Relaxed structures from a DFT study of 4H-SiC (P63mc) with As on 2.78% of the Si sites (1.3×10²¹ cm⁻³); periodic array of neutral dopants, site beside 4 C (quasi-cubic), at the undoped r2SCAN lattice

They can include metastable forms, forms that only their symmetry keeps from distorting, and reference structures, such as a clean host or a free molecule. Many lattices were held, and may come from another functional.

A doped cell (1 As, 36 C and 35 Si atoms), relaxed in r2SCAN on the undoped crystal's lattice:
72
Lattice="9.2335 0 0 -4.6167 7.9964 0 0 0 10.0772" pbc="T T T"
Si -1.539 2.669 -0.001
Si -3.075 5.329 -0.001
Si -0.003 5.329 -0.001
C 0.038 0.022 1.873
C 3.078 0.003 1.885
C 6.118 0.022 1.873
C -1.539 2.665 1.889
C 1.542 2.664 1.885
C 4.614 2.664 1.885
C -3.078 5.331 1.889
C 0 5.331 1.889
C 3.078 5.287 1.873
Si 0.003 1.802 2.526
Si 3.078 1.777 2.521
Si 6.153 1.802 2.526
Si -1.539 4.442 2.522
Si 1.519 4.427 2.526
Si 4.637 4.427 2.526
Si -3.054 7.098 2.526
Si -0.023 7.098 2.526
As 3.078 7.108 2.514
C -0.001 1.778 4.414
C 3.078 1.777 4.413
C 6.156 1.778 4.414
C -1.539 4.442 4.414
C 1.538 4.443 4.414
C 4.618 4.443 4.414
C -3.077 7.107 4.414
C 0 7.107 4.414
C 3.078 7.108 4.453
Si 3.078 0.003 5.042
Si -1.539 2.668 5.044
Si 1.541 2.664 5.042
Si 4.615 2.664 5.042
Si -3.075 5.329 5.044
Si -0.003 5.329 5.044
Si 0.022 0.013 5.053
Si 6.134 0.013 5.053
Si 3.078 5.305 5.053
C 0 0 6.931
C 3.078 0 6.927
C 6.156 0 6.931
C -1.539 2.666 6.929
C 1.538 2.666 6.927
C 4.617 2.666 6.927
C -3.077 5.331 6.929
C -0.001 5.331 6.929
C 3.078 5.332 6.931
Si 1.542 0.891 7.556
Si 4.613 0.891 7.556
Si 7.695 0.892 7.556
Si 3.078 3.55 7.556
Si 0 3.554 7.559
Si 6.156 3.554 7.559
Si -1.539 6.219 7.559
Si 1.536 6.218 7.556
Si 4.62 6.218 7.556
C 1.542 0.89 9.451
C 4.614 0.89 9.451
C 7.695 0.889 9.453
C 0 3.554 9.453
C 3.078 3.55 9.451
C 6.156 3.554 9.453
C -1.539 6.219 9.453
C 1.538 6.219 9.453
C 4.617 6.219 9.453
Si 0.005 0.003 10.048
Si 6.15 0.003 10.048
Si 3.078 5.325 10.048
Si 1.537 2.666 10.074
Si 4.618 2.666 10.074
Si -1.539 7.994 10.074

A doped cell (1 As, 36 C and 35 Si atoms), relaxed in r2SCAN on the undoped crystal's lattice:
72
Lattice="9.2335 0 0 -4.6167 7.9964 0 0 0 10.0772" pbc="T T T"
Si -1.541 2.689 0.011
Si 1.541 2.69 0.011
Si 4.617 2.665 0.007
Si -3.057 5.316 0.011
Si 0 5.33 0.005
Si 3.058 5.315 0.011
As -4.616 7.995 0.01
Si -1.516 7.985 0.011
Si 1.517 7.985 0.011
C 3.078 0 1.892
C 6.156 -0.001 1.892
C -1.539 2.665 1.892
C 1.54 2.665 1.892
C 4.617 2.665 1.89
C -3.077 5.33 1.892
C 0.001 5.33 1.891
C 3.078 5.33 1.892
C -4.616 7.996 1.94
Si 0.001 1.801 2.538
Si 3.081 1.778 2.524
Si 6.154 1.777 2.524
Si -1.536 4.443 2.525
Si 1.537 4.443 2.525
Si 4.617 4.439 2.524
Si -3.056 7.095 2.538
Si 0.001 7.105 2.525
Si 3.057 7.095 2.538
C 0.001 1.777 4.421
C 3.078 1.776 4.416
C 6.156 1.776 4.416
C -1.538 4.442 4.415
C 1.539 4.442 4.415
C 4.617 4.442 4.416
C -3.077 7.107 4.421
C 0.001 7.106 4.415
C 3.078 7.107 4.421
Si 3.082 0 5.04
Si 6.153 0 5.04
Si -1.541 2.667 5.04
Si 1.542 2.668 5.04
Si 4.617 2.665 5.04
Si -3.076 5.326 5.04
Si 0.001 5.33 5.042
Si 3.077 5.327 5.04
Si -4.616 7.996 5.04
C -1.539 2.667 6.928
C 1.54 2.668 6.928
C 4.617 2.664 6.929
C -3.075 5.328 6.928
C 0 5.33 6.93
C 3.076 5.328 6.928
C -4.616 7.995 6.938
C -1.536 7.995 6.928
C 1.537 7.995 6.928
Si 1.548 0.893 7.532
Si 7.686 0.893 7.532
Si 4.617 6.208 7.532
Si 4.617 0.89 7.556
Si 0 3.555 7.555
Si 3.08 3.552 7.556
Si 6.154 3.552 7.556
Si -1.537 6.218 7.555
Si 1.538 6.218 7.555
C 1.574 0.908 9.441
C 7.66 0.908 9.441
C 4.617 6.177 9.441
C 4.617 0.89 9.452
C 0 3.553 9.453
C 3.08 3.552 9.452
C 6.154 3.552 9.452
C -1.539 6.219 9.453
C 1.539 6.219 9.453
